Relaxed crystal structures

LiLa2IrO6 (P21/c), relaxed in PBE:
{"group": "P2_1/c", "cell": {"a": 5.556, "b": 5.779, "c": 9.623, "beta": 124.91}, "sites": [["Li", "2a", 0, 0, 0], ["La", "4e", 0.2359, 0.0603, 0.7483], ["Ir", "2d", 0.5, 0, 0.5], ["O", "4e", 0.1647, 0.1925, 0.456], ["O", "4e", 0.2649, 0.7161, 0.4526], ["O", "4e", 0.3416, 0.0227, 0.2556]]}

La2CoMnO6 (P21/c), relaxed in PBE:
{"group": "P2_1/n", "cell": {"a": 5.516, "b": 5.553, "c": 7.795, "beta": 89.83}, "sites": [["Co", "2b", 0.5, 0, 0], ["Mn", "2c", 0, 0.5, 0], ["La", "4e", 0.9929, 0.0367, 0.2499], ["O", "4e", 0.0703, 0.4891, 0.2427], ["O", "4e", 0.7248, 0.2892, 0.0369], ["O", "4e", 0.2082, 0.2253, 0.9621]]}

La2MnCrO6 (P21/c), relaxed in PBE:
{"group": "P2_1/n", "cell": {"a": 5.587, "b": 5.656, "c": 7.655, "beta": 90.53}, "sites": [["Cr", "2b", 0.5, 0, 0], ["Mn", "2c", 0, 0.5, 0], ["La", "4e", 0.9915, 0.0393, 0.2503], ["O", "4e", 0.0723, 0.4848, 0.2448], ["O", "4e", 0.7095, 0.2821, 0.0389], ["O", "4e", 0.2196, 0.2074, 0.9597]]}

La2CoMnO6 (P21/c), relaxed in PBE:
{"group": "P2_1/c", "cell": {"a": 5.516, "b": 5.554, "c": 9.536, "beta": 125.17}, "sites": [["La", "4e", 0.2572, 0.0367, 0.7501], ["Co", "2a", 0, 0, 0], ["Mn", "2d", 0.5, 0, 0.5], ["O", "4e", 0.187, 0.0109, 0.2572], ["O", "4e", 0.2617, 0.7108, 0.0369], ["O", "4e", 0.3297, 0.2253, 0.0379]]}

La2MnFeO6 (R-3), relaxed in PBE:
{"group": "R-3", "cell": {"a": 5.565, "c": 13.318}, "sites": [["Fe", "3a", 0, 0, 0], ["Mn", "3b", 0, 0, 0.5], ["La", "6c", 0, 0, 0.2503], ["O", "18f", 0.5566, 0.9907, 0.2487]]}

LaBiMn2O6 (Imm2), relaxed in PBE:
{"group": "Imm2", "cell": {"a": 5.535, "b": 7.83, "c": 5.629}, "sites": [["La", "2a", 0, 0, 0], ["Bi", "2b", 0, 0.5, 0.0379], ["Mn", "4d", 0, 0.2496, 0.503], ["O", "2a", 0, 0, 0.4189], ["O", "2b", 0, 0.5, 0.58], ["O", "8e", 0.2447, 0.2995, 0.2453]]}

NaLa2FeO6 (P21/c), relaxed in PBE:
{"group": "P2_1/n", "cell": {"a": 5.547, "b": 5.853, "c": 7.927, "beta": 90.01}, "sites": [["Na", "2b", 0.5, 0, 0], ["Fe", "2c", 0, 0.5, 0], ["La", "4e", 0.9854, 0.0625, 0.252], ["O", "4e", 0.0953, 0.4645, 0.2243], ["O", "4e", 0.724, 0.3265, 0.044], ["O", "4e", 0.1694, 0.23, 0.9432]]}

La2MnGaO6 (P21/c), relaxed in PBE:
{"group": "P2_1/n", "cell": {"a": 5.543, "b": 5.8, "c": 7.777, "beta": 90.52}, "sites": [["Ga", "2b", 0.5, 0, 0], ["Mn", "2c", 0, 0.5, 0], ["La", "4e", 0.9888, 0.055, 0.2504], ["O", "4e", 0.0797, 0.4845, 0.2429], ["O", "4e", 0.7167, 0.3039, 0.0402], ["O", "4e", 0.2228, 0.1875, 0.9567]]}
